Relaxed surfaces of InGaZnO4 (P2/m)

Miller indices refer to the conventional cell with roughly a = 5.7 Å, b = 3.3 Å, c = 8.9 Å, beta = 102.3°. A slab's termination, or an adsorbate's site, needn't be the most stable one. Unless it was free, the lattice is the bulk crystal's, which may come from another functional.

A (001) slab (4 Ga, 4 In, 16 O and 4 Zn atoms), relaxed in r2SCAN:
28
Lattice="3.2955 0 0 0 5.7581 0 0 0 29.6898" pbc="T T F"
O 0 0.104 7.156
O 1.648 2.797 7.171
Ga 0 1.906 7.548
Zn 1.648 4.829 7.487
O 0 1.957 9.45
O 1.648 4.76 9.505
In 0 5.75 10.506
In 1.648 2.892 10.582
O 1.648 0.963 11.542
O 0 3.846 11.685
Zn 1.648 0.935 13.522
Ga 0 3.827 13.627
O 1.648 2.909 13.801
O 0 5.681 13.932
O 0 3.833 15.757
O 1.648 0.847 15.888
Ga 0 5.687 16.062
Zn 1.648 2.821 16.168
O 0 5.668 18.005
O 1.648 2.793 18.148
In 1.648 0.864 19.108
In 0 3.764 19.184
O 0 1.799 20.24
O 1.648 4.753 20.184
Ga 0 1.85 22.142
Zn 1.648 4.685 22.203
O 1.648 0.959 22.519
O 0 3.652 22.534

A (110) slab (8 Ga, 8 In, 32 O and 8 Zn atoms), relaxed in r2SCAN:
56
Lattice="6.6345 0 0 -1.7378 8.6558 0 0 0 24.5087" pbc="T T F"
O 1.661 1.222 7.043
O 4.905 1.389 6.99
Zn 1.615 3.152 7.545
Ga 4.957 3.145 7.683
O 5.025 5.03 7.659
O 1.535 5.106 7.702
In 3.307 0.337 7.96
In -0.034 0.466 7.994
Zn 3.264 5.684 8.432
O -0.066 2.835 8.474
O 3.32 3.015 8.517
Ga -0.034 5.659 8.485
O 3.25 7.695 8.581
O -0.047 7.54 8.659
O 0.027 0.728 10.134
O 3.331 0.857 10.091
Ga 3.308 2.789 10.345
O -0.103 5.114 10.335
Zn -0.002 2.716 10.393
O 3.338 5.035 10.377
In -0.052 8.246 10.814
In 3.257 8.24 10.801
O 4.91 3.053 11.243
O 1.716 2.933 11.301
Ga 4.927 5.175 11.343
Zn 1.63 5.225 11.351
O 4.93 7.081 11.656
O 1.601 7.187 11.66
O 5.019 0.482 12.849
O 1.69 0.589 12.852
Zn 4.99 2.445 13.158
Ga 1.693 2.495 13.166
O 4.904 4.737 13.208
O 1.711 4.617 13.266
In 1.625 8.086 13.708
In 4.934 8.08 13.694
O 3.282 2.635 14.132
Zn -0.013 4.953 14.116
O 0.088 2.556 14.174
Ga 3.313 4.881 14.164
O 3.289 6.813 14.417
O -0.041 6.942 14.375
O 0.033 0.13 15.85
O 1.632 8.63 15.928
Ga 0.02 2.01 16.023
O 3.3 4.655 15.992
O 0.051 4.835 16.034
Zn 3.356 1.986 16.076
In 0.019 7.204 16.515
In 3.313 7.332 16.548
O 5.085 2.564 16.807
Ga 1.663 4.525 16.826
O 1.595 2.64 16.85
Zn 5.005 4.518 16.964
O 1.715 6.281 17.519
O 4.96 6.447 17.465

A (20-1) slab (8 Ga, 8 In, 32 O and 8 Zn atoms), relaxed in r2SCAN:
56
Lattice="3.2955 0 0 0 17.2861 0 0 0 24.6719" pbc="T T F"
O 1.648 1.294 7.076
O 0 9.911 7.148
Zn 1.648 3.184 7.556
O 0 13.547 7.639
O 1.648 5.237 7.709
Ga 0 11.713 7.755
In 0 0.345 7.968
In 1.648 8.915 8.089
Zn 1.648 14.272 8.433
O 0 3.236 8.556
Ga 0 5.583 8.556
O 1.648 11.493 8.579
O 0 7.526 8.691
O 1.648 16.261 8.655
O 0 0.909 10.086
O 1.648 9.326 10.19
Ga 0 2.834 10.333
O 0 5.163 10.403
Zn 1.648 11.292 10.502
O 1.648 13.758 10.485
In 1.648 16.9 10.786
In 0 8.2 10.971
O 1.648 3.04 11.229
O 0 11.67 11.426
Ga 0 13.834 11.408
Zn 1.648 5.262 11.471
O 0 15.769 11.646
O 1.648 7.201 11.908
O 1.648 0.566 12.764
O 0 9.284 13.026
Zn 1.648 2.505 13.201
O 0 13.383 13.246
Ga 0 11.219 13.264
O 1.648 4.727 13.442
In 0 16.854 13.701
In 1.648 8.153 13.886
O 1.648 11.295 14.187
Zn 1.648 13.761 14.17
O 0 2.604 14.269
Ga 0 4.933 14.338
O 1.648 15.727 14.482
O 0 6.858 14.585
O 0 0.241 15.981
O 1.648 8.793 16.017
Ga 0 2.184 16.116
O 0 4.531 16.115
O 1.648 13.56 16.093
Zn 1.648 10.781 16.239
In 1.648 16.138 16.583
In 0 7.422 16.704
Ga 0 13.34 16.917
O 1.648 2.53 16.963
O 0 11.506 17.033
Zn 1.648 4.582 17.116
O 0 15.142 17.524
O 1.648 6.473 17.595
